Relaxed point defects in NaClTe2Th2O2 (I4/mmm)

Each is one defect in a periodic cell, named by the atoms that it adds and removes. Nearby atoms may have rearranged, and its site needn't be the most stable one. Unless it was free, the lattice is the bulk crystal's, which may come from another functional.

O in place of one Na atom (Cl9Na8O19Te18Th18, charge +1), relaxed in r2SCAN+rVV10:
72
Lattice="12.0155 0 0 0 12.0155 0 6.0078 6.0078 12.2983" pbc="T T T"
Cl 6.033 1.933 0.04
Cl 9.887 5.625 0.029
Cl 5.804 6.01 0.049
Na 11.575 7.785 0.028
Cl 5.674 9.926 0.048
Na 7.721 11.627 0.046
Na 7.63 4.118 0.052
Cl 1.89 6.073 0.062
Na 7.731 7.897 0.059
Cl 9.676 9.724 0.13
Te 4.06 4.042 3.246
Te 12.015 4.045 3.226
Te 4.061 8.023 3.248
Te 12.024 8.018 3.226
Te 4.059 12.052 3.206
Te 8.036 12.063 3.245
Te 12.024 12.059 3.176
Te 8.043 4.049 3.281
Te 8.032 8.009 3.283
Th 14.051 6.032 4.838
Th 10.041 10.046 4.846
Th 14.044 10.056 4.786
Th 14.044 14.042 4.809
Th 6.059 10.036 4.886
Th 6.06 14.072 4.921
Th 10.032 14.062 4.901
Th 6.069 6.031 4.958
Th 10.018 6.034 4.973
O 12.062 10.047 6.136
O 14.053 12.045 6.139
O 14.055 4.032 6.169
O 4.049 6.038 6.244
O 12.075 6.036 6.169
O 10.041 8.065 6.216
O 14.056 8.051 6.153
O 4.024 10.047 6.151
O 8.045 10.04 6.22
O 6.041 12.047 6.172
O 10.043 12.048 6.159
O 4.019 14.052 6.169
O 12.06 14.055 6.158
O 10.037 4.032 6.253
O 6.046 4.061 6.316
O 6.051 8.023 6.292
O 8.039 14.065 6.261
O 8.011 6.042 6.366
Th 3.992 3.996 7.512
Th 12.067 4.028 7.512
Th 3.99 8.094 7.481
Th 12.076 8.069 7.487
Th 4.012 12.046 7.482
Th 12.066 12.047 7.463
Th 8.049 12.055 7.523
Th 8.1 8.102 7.661
Th 8.084 4.008 7.762
Te 10.196 6.083 9.089
Te 14.049 10.049 9.145
Te 5.995 10.09 9.114
Te 10.117 10.108 9.111
Te 5.961 13.983 9.143
Te 10.126 13.98 9.127
Te 14.037 14.026 9.142
Te 14.081 6.04 9.159
Te 5.974 6.089 9.163
Cl 7.972 16.139 10.789
O 5.67 6.058 11.156
Cl 8.108 8.13 11.226
Cl 16.649 7.27 11.717
Na 9.883 6.062 12.174
Na 6.169 10.035 12.246
Na 9.95 10.012 12.261
Na 9.861 13.93 12.264

O in place of one Na atom (Cl9Na8O19Te18Th18, charge +3), loosely relaxed in r2SCAN+rVV10:
72
Lattice="12.0155 0 0 0 12.0155 0 6.0078 6.0078 12.2983" pbc="T T T"
Na 4.107 4.141 -0.001
Na 11.727 4.191 0.013
Cl 2.029 5.943 0.047
Na 0.068 7.737 0
Na 4.197 7.863 0.005
Na 7.977 4.129 0.059
Cl 9.907 6.224 0.109
Na 7.787 7.868 0.092
Na 7.989 0.432 0.184
Na 4.3 12.009 0.222
Cl 6.115 9.987 0.338
Cl 5.912 2.136 0.421
Te 11.95 11.992 3.132
Te 11.958 4.007 3.237
Te 11.955 7.982 3.23
Te 3.984 11.985 3.213
Te 7.984 11.975 3.239
Te 4.002 4.02 3.262
Te 7.974 4.03 3.303
Te 7.971 7.95 3.31
Te 4.001 7.965 3.254
Th 13.977 13.974 4.745
Th 13.986 5.992 4.834
Th 13.978 10.013 4.763
Th 9.961 13.988 4.846
Th 5.999 9.984 4.883
Th 9.957 9.993 4.867
Th 6.003 13.997 4.851
Th 5.988 5.99 4.981
Th 9.963 5.986 4.956
O 13.994 3.973 6.15
O 3.962 9.997 6.144
O 11.992 10.001 6.107
O 9.973 11.994 6.137
O 13.994 12 6.104
O 3.965 13.983 6.13
O 11.996 13.983 6.107
O 12.011 5.992 6.203
O 13.999 8.006 6.161
O 7.973 9.977 6.236
O 5.981 12 6.157
O 7.974 14.004 6.223
O 5.976 3.989 6.281
O 9.971 4.009 6.287
O 3.975 5.994 6.322
O 5.97 7.977 6.311
O 9.971 7.965 6.295
O 7.992 5.988 6.469
Th 3.921 3.882 7.443
Th 12.012 3.904 7.426
Th 12.012 8.071 7.439
Th 3.91 8.102 7.497
Th 3.955 11.993 7.467
Th 7.989 11.995 7.519
Th 12.007 11.992 7.452
Th 7.98 3.912 7.662
Th 7.973 8.059 7.684
Te 13.962 10.029 9.12
Te 5.919 10.064 9.142
Te 10.067 10.063 9.106
Te 5.912 13.95 9.145
Te 10.08 13.907 9.095
Te 13.987 13.998 9.131
Te 5.638 5.968 9.191
Te 13.872 5.977 9.309
Te 11.042 5.963 9.619
Cl 8.182 7.588 10.408
Cl 8.269 16.358 10.377
O 5.752 5.811 11.199
Cl 16.699 16.703 11.863
Cl 15.871 8.262 12.003
Cl 12.026 11.968 12.14

O in place of one Na atom (Cl9Na8O19Te18Th18, charge +2, atomic moments summing to 0.7 μB), loosely relaxed in r2SCAN+rVV10:
72
Lattice="12.0155 0 0 0 12.0155 0 6.0078 6.0078 12.2983" pbc="T T T"
Cl 9.849 5.621 0.044
Cl 1.883 6.029 0.049
Na 7.725 11.615 0.05
Cl 5.994 1.938 0.061
Na 7.626 4.097 0.082
Cl 5.812 5.993 0.073
Na 11.525 7.738 0.051
Na 7.734 7.879 0.082
Cl 9.677 9.715 0.11
Cl 5.672 9.903 0.066
Te 12.028 4.045 3.215
Te 4.075 4.052 3.238
Te 12.024 8.02 3.229
Te 4.064 12.059 3.201
Te 12.035 12.054 3.172
Te 8.034 4.067 3.287
Te 4.069 8.033 3.257
Te 8.03 8.019 3.297
Te 8.027 12.061 3.25
Th 14.05 6.04 4.832
Th 14.039 10.061 4.781
Th 14.042 14.046 4.797
Th 6.061 10.036 4.906
Th 10.04 10.048 4.863
Th 6.061 14.074 4.907
Th 10.04 14.058 4.89
Th 6.076 6.044 4.96
Th 10.012 6.043 4.972
O 12.063 10.046 6.14
O 14.058 12.051 6.132
O 14.053 4.035 6.166
O 4.049 6.04 6.239
O 12.07 6.039 6.173
O 10.038 8.061 6.248
O 14.046 8.056 6.157
O 8.046 10.047 6.244
O 4.017 10.058 6.157
O 6.043 12.064 6.187
O 10.041 12.052 6.166
O 4.026 14.061 6.169
O 12.065 14.06 6.151
O 10.039 4.033 6.256
O 6.046 4.064 6.311
O 6.052 8.026 6.309
O 8.039 14.065 6.26
O 8.019 6.048 6.385
Th 12.074 12.051 7.449
Th 3.987 4.004 7.504
Th 12.073 4.021 7.505
Th 3.982 8.098 7.472
Th 12.072 8.072 7.491
Th 4.006 12.062 7.47
Th 8.054 12.06 7.533
Th 8.078 4.01 7.723
Th 8.096 8.11 7.721
Te 10.213 6.053 9.145
Te 5.952 10.139 9.132
Te 10.146 10.123 9.145
Te 14.058 10.057 9.143
Te 10.149 13.977 9.143
Te 5.961 6.098 9.154
Te 14.06 6.053 9.156
Te 5.957 13.999 9.185
Te 14.05 14.035 9.15
Cl 7.986 16.166 10.643
Cl 8.088 8.067 10.913
O 5.675 6.036 11.144
Cl 16.675 7.241 11.749
Na 9.988 6.053 12.216
Na 6.089 10.066 12.238
Na 9.965 10.028 12.267
Na 9.883 13.876 12.29

O in place of one Th atom (Cl9Na9O19Te18Th17, charge -2), loosely relaxed in r2SCAN+rVV10:
72
Lattice="12.0155 0 0 0 12.0155 0 6.0078 6.0078 12.2983" pbc="T T T"
Na 4.032 4.031 0.002
Na 8.021 3.994 0.029
Na 3.993 8.023 0.022
Na 7.985 7.984 0.004
Na 12.017 12.016 0.021
Cl 10.035 1.98 0.134
Cl 1.981 10.033 0.13
Cl 6.006 6.01 0.362
Te 3.963 3.959 3.209
Te 8.015 4.004 3.198
Te 12.011 4.036 3.16
Te 4.008 8.011 3.198
Te 12.026 7.981 3.159
Te 8.057 8.053 3.207
Te 4.037 12.009 3.16
Te 7.982 12.023 3.159
Te 12.017 12.021 3.193
Th 6.011 6.007 4.709
Th 10.039 6.029 4.811
Th 13.998 5.987 4.813
Th 6.032 10.035 4.811
Th 5.989 13.994 4.812
Th 14.01 10.023 4.856
Th 10.087 10.084 4.92
Th 13.949 13.946 4.922
Th 10.028 14.006 4.857
O 12.068 9.785 6.005
O 14.25 11.965 6.004
O 9.785 12.067 6.003
O 11.967 14.25 6.003
O 5.981 4.036 6.103
O 4.036 5.977 6.101
O 7.983 6.037 6.103
O 12.016 6.007 6.143
O 6.042 7.983 6.102
O 6.011 12.017 6.143
O 14.022 4 6.193
O 9.957 4.079 6.16
O 14.078 7.941 6.162
O 10.015 8.019 6.193
O 4.078 9.955 6.161
O 8.019 10.012 6.193
O 4 14.019 6.195
O 7.94 14.076 6.16
Th 4.019 4.02 7.385
Th 7.962 4.056 7.444
Th 4.058 7.96 7.442
Th 8 7.999 7.384
Th 11.946 3.952 7.469
Th 12.089 8.069 7.469
Th 3.95 11.944 7.469
Th 8.067 12.088 7.469
O 12.026 12.007 8.148
Te 10.712 10.712 9.022
Te 13.323 13.323 9.021
Te 14.026 5.813 9.121
Te 6.009 6.006 9.101
Te 10.008 6.205 9.119
Te 6.207 10.007 9.122
Te 5.816 14.023 9.12
Te 14.264 9.77 9.191
Te 9.773 14.261 9.182
Cl 8.048 8.045 12.192
Cl 12.014 8.031 12.197
Cl 8.032 12.012 12.193
Cl 16 12.017 12.198
Cl 12.019 16 12.194
Cl 15.987 15.984 12.195
Na 14.017 6.013 12.292
Na 18.016 10.011 12.29
Na 6.014 14.014 12.293
Na 10.014 18.015 12.291

O in place of one Th atom (Cl9Na9O19Te18Th17, charge -1, atomic moments summing to 0.6 μB), relaxed in r2SCAN+rVV10:
72
Lattice="12.0155 0 0 0 12.0155 0 6.0078 6.0078 12.2983" pbc="T T T"
Na 0.007 0.007 0.007
Na 8.014 3.995 0.048
Na 3.995 8.018 0.047
Cl 10.027 1.989 0.085
Na 4.024 4.028 0.057
Na 7.997 8 0.054
Cl 1.987 10.029 0.093
Cl 6.009 6.014 0.48
Te 3.961 3.954 3.213
Te 8.021 3.994 3.195
Te 12.01 4.03 3.158
Te 4.002 8.013 3.195
Te 8.059 8.05 3.216
Te 12.021 7.979 3.158
Te 4.035 12.011 3.158
Te 7.984 12.02 3.159
Te 12.013 12.017 3.187
Th 6.009 6.005 4.693
Th 10.037 6.023 4.801
Th 14 5.987 4.796
Th 6.025 10.029 4.8
Th 5.99 13.992 4.798
Th 14.001 10.029 4.856
Th 10.083 10.077 4.912
Th 13.952 13.946 4.913
Th 10.036 13.993 4.86
O 12.06 9.786 6.02
O 14.246 11.969 6.016
O 9.789 12.054 6.021
O 11.975 14.244 6.016
O 5.991 4.032 6.101
O 4.033 5.987 6.103
O 7.981 6.023 6.104
O 12.016 6.004 6.145
O 6.026 7.981 6.106
O 6.01 12.013 6.145
O 14.023 4 6.199
O 9.966 4.07 6.168
O 14.067 7.942 6.169
O 10.011 8.017 6.209
O 4.07 9.96 6.171
O 8.018 10.006 6.208
O 4.001 14.018 6.199
O 7.942 14.061 6.166
Th 4.028 4.026 7.385
Th 7.967 4.043 7.438
Th 4.044 7.966 7.44
Th 7.983 7.981 7.388
Th 11.954 3.964 7.459
Th 12.079 8.046 7.454
Th 3.963 11.953 7.459
Th 8.045 12.079 7.454
O 12.05 12.049 8.116
Te 14.031 5.848 9.112
Te 6.004 6.01 9.093
Te 10.002 6.162 9.115
Te 6.161 10 9.111
Te 10.813 10.807 9.1
Te 13.308 13.304 9.075
Te 5.847 14.028 9.114
Te 14.203 9.81 9.2
Te 9.814 14.2 9.192
Cl 12.001 8.049 12.143
Cl 8.045 12.003 12.145
Cl 8.049 8.05 12.176
Cl 15.985 12.026 12.152
Cl 12.025 15.99 12.153
Cl 15.989 15.989 12.177
Na 14.021 6.015 12.282
Na 18.014 10.011 12.286
Na 6.016 14.022 12.281
Na 10.01 18.015 12.286

Cl in place of one O atom (Cl10Na9O17Te18Th18, charge +1), loosely relaxed in r2SCAN+rVV10:
72
Lattice="12.0155 0 0 0 12.0155 0 6.0078 6.0078 12.2983" pbc="T T T"
Cl 10.008 5.995 0.002
Na 0.006 8.016 0.003
Na 4.031 11.993 0
Na 12.019 4.035 0.093
Na 12.022 11.986 0.097
Cl 9.986 2.011 0.732
Cl 2.031 2.006 0.752
Te 4.072 4.096 3.126
Te 7.953 4.099 3.128
Te 4.075 11.932 3.131
Te 7.95 11.933 3.134
Te 12.016 4.032 3.23
Te 3.992 8.013 3.188
Te 8.035 8.015 3.189
Te 12.013 11.991 3.232
Te 12.015 8.01 3.258
Th 2.192 14.017 4.477
Th 9.828 14.018 4.486
Th 6.011 6.035 4.822
Th 6.01 9.991 4.826
Th 6.01 14.02 4.775
Th 10.03 5.995 4.872
Th 14.006 5.996 4.87
Th 10.034 10.039 4.889
Th 14.004 10.041 4.885
O 3.987 14.025 6.008
O 8.027 14.024 6.014
O 6.01 4.004 6.102
O 9.985 4.048 6.15
O 14.049 4.048 6.142
O 4.016 6.021 6.143
O 8.001 6.02 6.146
O 6.01 8.012 6.147
O 4.02 10.002 6.149
O 6.01 12.029 6.106
O 14.069 11.984 6.147
O 10.023 8.015 6.193
O 14.012 8.016 6.19
O 7.996 10.001 6.151
O 9.967 11.984 6.155
Cl 12.018 13.991 6.154
O 12.015 5.998 6.272
O 12.015 10.043 6.304
Th 3.984 3.995 7.413
Th 8.027 3.997 7.418
Th 3.987 12.037 7.419
Th 8.024 12.035 7.422
Th 4.03 8.013 7.469
Th 7.984 8.011 7.471
Th 12.016 8.015 7.521
Th 12.014 4.194 7.782
Th 12.013 11.829 7.871
Te 6.013 14.028 9.04
Te 6.003 5.986 9.109
Te 6.016 10.029 9.11
Te 9.978 14.035 9.069
Te 14.046 14.03 9.066
Te 9.93 6.065 9.164
Te 14.093 6.068 9.158
Te 9.912 9.939 9.169
Te 14.118 9.937 9.165
Cl 12.014 11.97 11.45
Cl 12.021 16.034 11.617
Na 9.981 14.005 12.203
Na 14.05 14.006 12.199
Cl 12.021 8.007 12.295
Na 9.994 9.988 12.295
Na 14.041 9.984 12.293
Cl 8.018 12.005 12.296
Cl 8.023 16.023 12.295
Cl 16.019 16.021 12.295
Na 14.013 18.002 12.296

Cl in place of one Te atom (Cl10Na9O18Te17Th18, charge +1), loosely relaxed in r2SCAN+rVV10:
72
Lattice="12.0155 0 0 0 12.0155 0 6.0078 6.0078 12.2983" pbc="T T T"
Cl 1.989 1.993 0.107
Cl 10.03 1.99 0.132
Cl 1.988 10.032 0.113
Cl 10.029 10.034 0.108
Na 12.02 12.023 0.095
Te 12.015 3.944 3.181
Te 4.006 4 3.186
Te 8.025 4 3.187
Te 4.013 8.031 3.179
Te 8.005 8.018 3.19
Te 12.033 8.09 3.177
Te 3.952 11.999 3.177
Te 8.067 12.014 3.175
Cl 12.02 12.012 3.552
Th 6.012 6.002 4.8
Th 10.014 6.006 4.792
Th 14.03 6.004 4.793
Th 6.013 10.008 4.791
Th 10.001 9.992 4.828
Th 14.042 9.994 4.83
Th 6.011 14.025 4.791
Th 10.001 14.036 4.826
Th 14.04 14.035 4.827
O 6.014 4.001 6.135
O 10.016 3.998 6.127
O 14.024 3.998 6.129
O 4.004 6.005 6.134
O 8.018 6.005 6.134
O 12.019 6.006 6.121
O 6.014 8.016 6.131
O 10.015 8.018 6.127
O 14.026 8.018 6.127
O 4.002 10.011 6.128
O 8.02 10.01 6.128
O 12.019 10.027 6.107
O 6.015 12.018 6.116
O 10.032 12.016 6.105
O 14.009 12.016 6.107
O 4 14.02 6.123
O 8.021 14.02 6.124
O 12.019 14.002 6.106
Th 4.017 4.011 7.469
Th 8.006 4.012 7.471
Th 12.016 4.008 7.465
Th 4.016 8.001 7.469
Th 8.006 8.001 7.471
Th 12.017 8.008 7.463
Th 4.015 12.022 7.463
Th 8.009 12.02 7.464
Th 12.017 12.016 7.484
Te 6.008 6.013 9.103
Te 10.019 6.009 9.082
Te 14.016 6.011 9.082
Te 6.015 10.011 9.081
Te 10.012 10.002 9.076
Te 14.017 10.002 9.077
Te 6.016 14.014 9.078
Te 10.005 14.02 9.074
Te 14.023 14.017 9.075
Na 10.017 6.013 12.289
Na 14.01 6.011 12.289
Cl 12.016 8.014 12.288
Na 6.006 10.024 12.295
Na 10.014 10.017 12.292
Na 14.019 10.015 12.294
Cl 8.012 12.02 12.291
Cl 12.017 12.019 12.276
Cl 16.021 12.018 12.289
Na 6.008 14.018 12.287
Na 10.013 14.024 12.288
Na 14.021 14.024 12.292
Cl 12.016 16.024 12.296

Cl in place of one Na atom (Cl10Na8O18Te18Th18, charge +2, atomic moments summing to 1.3 μB), relaxed in r2SCAN+rVV10:
72
Lattice="12.0155 0 0 0 12.0155 0 6.0078 6.0078 12.2983" pbc="T T T"
Na 7.831 0.023 0.021
Na 12.001 4.183 0.023
Na 12.017 7.915 0.041
Na 4.065 7.954 0.007
Na 4.102 12.008 0.045
Cl 2.132 9.885 1.335
Cl 2.131 2.121 1.407
Cl 9.92 2.097 1.433
Cl 9.898 9.886 1.412
Te 12.024 12.008 2.934
Te 12.022 4.164 3.12
Te 12.029 7.851 3.123
Te 4.163 12.006 3.125
Te 7.85 12.013 3.119
Te 4.089 4.087 3.174
Te 7.928 4.091 3.167
Te 4.099 7.92 3.185
Te 7.929 7.926 3.171
Th 10.012 10.003 4.525
Th 14.029 10.002 4.53
Th 10.011 14.021 4.523
Th 14.027 14.018 4.524
Th 9.986 6.006 4.806
Th 14.053 6.006 4.812
Th 6.011 9.979 4.813
Th 6.01 14.046 4.805
Th 6.011 6.006 4.892
O 12.018 9.999 5.924
O 10.003 12.014 5.921
O 14.032 12.013 5.926
O 12.017 14.027 5.921
O 10.014 3.984 6.039
O 14.025 3.984 6.043
O 10.014 8.031 6.042
O 14.024 8.032 6.047
O 3.985 10.007 6.047
O 8.032 10.007 6.043
O 3.985 14.018 6.041
O 8.032 14.018 6.039
O 12.017 6.007 6.118
O 6.011 12.015 6.118
O 6.01 4.015 6.201
O 4.027 6.005 6.214
O 8 6.006 6.203
O 6.011 7.989 6.215
Th 12.015 12.014 7.181
Th 12.016 3.963 7.34
Th 12.016 8.05 7.342
Th 3.967 12.016 7.342
Th 8.054 12.015 7.341
Th 3.937 3.932 7.408
Th 8.082 3.934 7.403
Th 3.936 8.08 7.41
Th 8.083 8.08 7.408
Te 6.011 6 9.01
Te 10.06 10.055 9.002
Te 13.981 10.054 9.007
Te 10.053 13.98 9.001
Te 13.979 13.976 9.003
Te 10.012 6.006 9.058
Te 14.015 6.006 9.06
Te 6.011 10.016 9.058
Te 6.01 14.021 9.057
Cl 6.087 5.923 11.337
Cl 11.994 8.059 12.223
Cl 8.033 12.026 12.207
Cl 15.973 12.033 12.223
Cl 12.01 15.997 12.209
Na 10.081 10.111 12.296
Na 13.898 10.131 12.293
Cl 11.99 12.038 12.258
Na 13.917 13.944 12.297

Cl in place of one Na atom (Cl10Na8O18Te18Th18, charge +4), loosely relaxed in r2SCAN+rVV10:
72
Lattice="12.0155 0 0 0 12.0155 0 6.0078 6.0078 12.2983" pbc="T T T"
Na 0.017 4.302 0.018
Na 0.018 7.689 0.019
Na 4.339 12.009 0.02
Na 7.722 12.009 0.029
Cl 1.803 1.817 1.538
Cl 10.207 1.807 1.539
Cl 1.809 10.205 1.526
Cl 10.196 10.211 1.537
Te 12.017 12.012 1.758
Te 4.038 4.042 3.141
Te 7.971 4.044 3.143
Te 4.039 7.973 3.143
Te 7.97 7.974 3.143
Te 12.011 4.124 3.203
Te 12.012 7.903 3.201
Te 4.112 12.014 3.2
Te 7.89 12.016 3.206
Th 9.964 9.97 4.669
Th 14.059 9.969 4.668
Th 9.963 14.066 4.67
Th 14.059 14.065 4.668
Th 6.006 6.006 4.815
Th 9.987 6.01 4.79
Th 14.038 6.009 4.789
Th 6.003 9.99 4.79
Th 6.004 14.042 4.79
O 12.011 10.053 5.921
O 10.047 12.018 5.919
O 13.976 12.018 5.92
O 12.011 13.982 5.918
O 10.008 3.979 6.072
O 14.017 3.979 6.072
O 10.007 8.044 6.071
O 14.017 8.043 6.072
O 3.97 10.012 6.071
O 8.035 10.012 6.072
O 3.97 14.022 6.071
O 8.035 14.022 6.073
O 6.006 4.017 6.165
O 4.008 6.008 6.166
O 7.996 6.008 6.166
O 12.011 6.01 6.165
O 6.005 8.005 6.165
O 6.004 12.018 6.164
Th 12.01 12.018 7.302
Th 3.951 3.959 7.41
Th 8.056 3.958 7.411
Th 12.011 3.991 7.39
Th 12.01 8.032 7.39
Th 3.951 8.063 7.41
Th 8.055 8.064 7.411
Th 3.983 12.018 7.388
Th 8.022 12.017 7.39
Te 6.003 6.01 8.885
Te 10.037 10.044 9.013
Te 13.987 10.042 9.012
Te 10.037 13.994 9.013
Te 13.987 13.995 9.013
Te 9.989 6.01 9.084
Te 14.032 6.01 9.087
Te 6.001 9.997 9.086
Te 6.003 14.04 9.085
Cl 6.008 6.007 11.25
Cl 12.033 12.01 12.048
Na 10.191 10.164 12.224
Na 13.88 10.166 12.222
Cl 8.11 12.006 12.249
Na 10.191 13.853 12.23
Na 13.881 13.852 12.226
Cl 12.035 8.089 12.253
Cl 15.954 12.007 12.256
Cl 12.035 15.932 12.25

Cl in place of one Na atom (Cl10Na8O18Te18Th18, charge +3, atomic moments summing to 0.6 μB), relaxed in r2SCAN+rVV10:
72
Lattice="12.0155 0 0 0 12.0155 0 6.0078 6.0078 12.2983" pbc="T T T"
Na 0.021 4.289 0.011
Na 0.02 7.718 0.008
Na 4.316 12.007 0.005
Na 7.744 12.014 0.011
Cl 1.799 1.812 1.594
Cl 10.207 1.806 1.588
Cl 1.803 10.209 1.594
Cl 10.199 10.212 1.595
Te 12.012 12.014 1.822
Te 4.04 4.043 3.129
Te 7.967 4.045 3.131
Te 4.039 7.973 3.13
Te 7.968 7.974 3.132
Te 12.011 4.121 3.205
Te 12.012 7.901 3.205
Te 4.113 12.015 3.203
Te 7.892 12.018 3.208
Th 9.969 9.975 4.682
Th 14.054 9.973 4.682
Th 9.967 14.06 4.682
Th 14.054 14.06 4.68
Th 6.005 6.009 4.816
Th 9.987 6.01 4.779
Th 14.037 6.011 4.778
Th 6.005 9.992 4.778
Th 6.005 14.041 4.778
O 13.982 12.018 5.946
O 12.011 13.989 5.947
O 12.011 10.047 5.95
O 10.04 12.018 5.951
O 6.005 3.99 6.108
O 10.007 3.981 6.071
O 14.018 3.983 6.069
O 3.983 6.009 6.107
O 8.024 6.009 6.109
O 6.005 8.031 6.108
O 10.007 8.041 6.073
O 14.018 8.039 6.071
O 3.975 10.012 6.07
O 8.031 10.011 6.073
O 3.973 14.023 6.069
O 8.032 14.023 6.072
O 12.011 6.009 6.155
O 6.003 12.018 6.155
Th 12.012 12.021 7.313
Th 3.975 3.984 7.405
Th 8.03 3.984 7.407
Th 12.012 3.996 7.384
Th 3.977 8.036 7.406
Th 8.029 8.037 7.407
Th 12.011 8.023 7.383
Th 3.988 12.02 7.383
Th 8.016 12.019 7.384
Te 6.005 6.013 8.829
Te 10.034 10.038 9.008
Te 13.987 10.036 9.006
Te 10.03 13.991 9.008
Te 13.991 13.993 9.006
Te 9.998 6.013 9.068
Te 14.024 6.015 9.067
Te 6.001 10.003 9.067
Te 6.004 14.029 9.068
Cl 6.01 5.998 11.44
Cl 12.034 12.006 12.021
Cl 12.033 8.081 12.245
Na 10.186 10.162 12.218
Na 13.883 10.164 12.218
Cl 8.103 12.011 12.242
Cl 15.964 12.009 12.247
Na 10.196 13.852 12.222
Na 13.882 13.85 12.219
Cl 12.037 15.941 12.242

Cl in place of one Na atom (Cl10Na8O18Te18Th18, charge +1, atomic moments summing to 0.7 μB), relaxed in r2SCAN+rVV10:
72
Lattice="12.0155 0 0 0 12.0155 0 6.0078 6.0078 12.2983" pbc="T T T"
Na 4.071 4.09 0.004
Na 7.939 4.075 0.013
Na 4.042 7.972 0.009
Na 7.912 0.065 0.062
Na 11.946 4.1 0.06
Na 0.052 7.983 0.061
Na 4.038 11.958 0.06
Cl 9.867 2.147 1.139
Cl 2.153 9.862 1.069
Cl 9.889 9.881 1.348
Cl 2.134 2.125 1.354
Te 12.025 12.009 2.974
Te 4.074 4.077 3.177
Te 7.934 4.087 3.199
Te 12.001 4.134 3.154
Te 4.081 7.94 3.202
Te 7.942 7.945 3.171
Te 12.045 7.884 3.157
Te 4.134 11.987 3.157
Te 7.883 12.032 3.154
Th 10.018 10.013 4.526
Th 10.019 14.012 4.534
Th 14.02 14.013 4.523
Th 14.017 10.014 4.565
Th 10 6.007 4.797
Th 14.036 6.01 4.805
Th 6.008 9.996 4.805
Th 6.011 14.032 4.796
Th 6.007 6.009 4.861
O 12.016 14.024 5.947
O 14.02 3.986 6.048
O 10.016 8.034 6.049
O 12.017 10.004 5.96
O 10.008 12.016 5.951
O 14.029 12.015 5.957
O 3.984 14.015 6.046
O 10.016 3.987 6.053
O 12.016 6.007 6.134
O 14.021 8.031 6.068
O 3.987 10.011 6.069
O 8.031 10.012 6.052
O 6.01 12.017 6.135
O 8.03 14.017 6.054
O 6.004 4.015 6.191
O 4.024 6.005 6.206
O 8 6.012 6.19
O 6.01 7.991 6.205
Th 12.016 12.02 7.211
Th 12.015 3.963 7.348
Th 8.052 12.019 7.349
Th 3.938 3.935 7.394
Th 8.075 3.941 7.388
Th 12.014 8.049 7.356
Th 3.939 8.076 7.406
Th 8.079 8.075 7.395
Th 3.965 12.021 7.355
Te 6.012 6.003 8.996
Te 13.981 10.048 9.022
Te 10.047 10.051 9.014
Te 10.044 13.98 9.014
Te 13.985 13.984 9.015
Te 10.001 6.008 9.066
Te 14.021 6.004 9.069
Te 6.013 10.01 9.067
Te 6.011 14.027 9.066
Cl 6.121 5.888 11.31
Cl 11.966 8.038 12.228
Cl 8.017 11.984 12.22
Cl 15.992 12.065 12.226
Cl 12.047 16.011 12.216
Cl 12.003 12.029 12.271
Na 13.936 13.953 12.296

Cl in place of one Th atom (Cl10Na9O18Te18Th17, charge -1, atomic moments summing to 1.2 μB), loosely relaxed in r2SCAN+rVV10:
72
Lattice="12.0155 0 0 0 12.0155 0 6.0078 6.0078 12.2983" pbc="T T T"
Cl 6.055 1.996 0.046
Cl 2.033 1.982 0.067
Na 4.038 4.024 0.105
Na 4.048 7.927 0.134
Na 4.06 12.023 0.096
Cl 2.025 5.997 0.247
Cl 6.049 5.993 0.298
Cl 2.017 10.037 0.273
Cl 6.068 10.013 0.255
Te 12.029 3.99 3.124
Te 8.039 8.015 3.141
Te 12.032 7.978 3.112
Te 4.046 12.013 3.138
Te 8.015 12.005 3.13
Te 12.035 12.005 3.128
Te 4.011 3.942 3.161
Te 8.04 3.953 3.16
Te 4.01 8.023 3.158
Th 6.002 5.987 4.646
Th 10.041 5.995 4.708
Th 14.045 5.987 4.687
Th 6.016 10.014 4.712
Th 6.019 13.978 4.747
Th 10.079 10.042 4.803
Th 13.999 10.052 4.802
Th 10.076 13.946 4.831
Th 13.991 13.944 4.841
O 6.004 4.003 6.039
O 7.992 5.998 6.037
O 6.003 7.978 6.03
O 12.03 9.818 5.967
O 9.854 11.981 6.019
O 14.241 11.991 5.968
O 12.013 14.185 6.004
O 10.006 4.046 6.135
O 14.08 4.03 6.075
O 4.042 5.984 6.062
O 12.045 5.995 6.057
O 10.006 7.945 6.104
O 14.083 7.96 6.062
O 4.062 9.975 6.092
O 8.008 9.968 6.116
O 6.034 11.997 6.074
O 4.06 14.021 6.115
O 8.045 14.015 6.171
Th 7.964 4.035 7.314
Th 12.074 3.984 7.32
Th 7.962 7.969 7.311
Th 12.077 8.03 7.311
Th 4.031 3.991 7.385
Th 4.032 7.991 7.358
Th 3.977 11.996 7.402
Th 8.048 11.971 7.376
Te 6.016 5.999 9.03
Te 6.025 9.981 9.03
Te 13.998 10.034 9.031
Te 6.07 14.006 9.032
Te 13.981 13.971 9.023
Te 14.061 6.006 9.065
Te 10.024 6.112 9.185
Te 9.992 9.294 9.378
Cl 9.923 12.352 9.399
Te 9.98 15.236 9.599
Cl 16.055 8.009 12.167
Cl 16.055 12.009 12.195
Cl 16.06 16.023 12.178
Na 6.032 6.011 12.26
Na 14.076 6.008 12.27
Na 6.041 10.007 12.253
Na 14.076 10.011 12.259
Na 6.033 14.02 12.257
Na 14.081 14.018 12.25
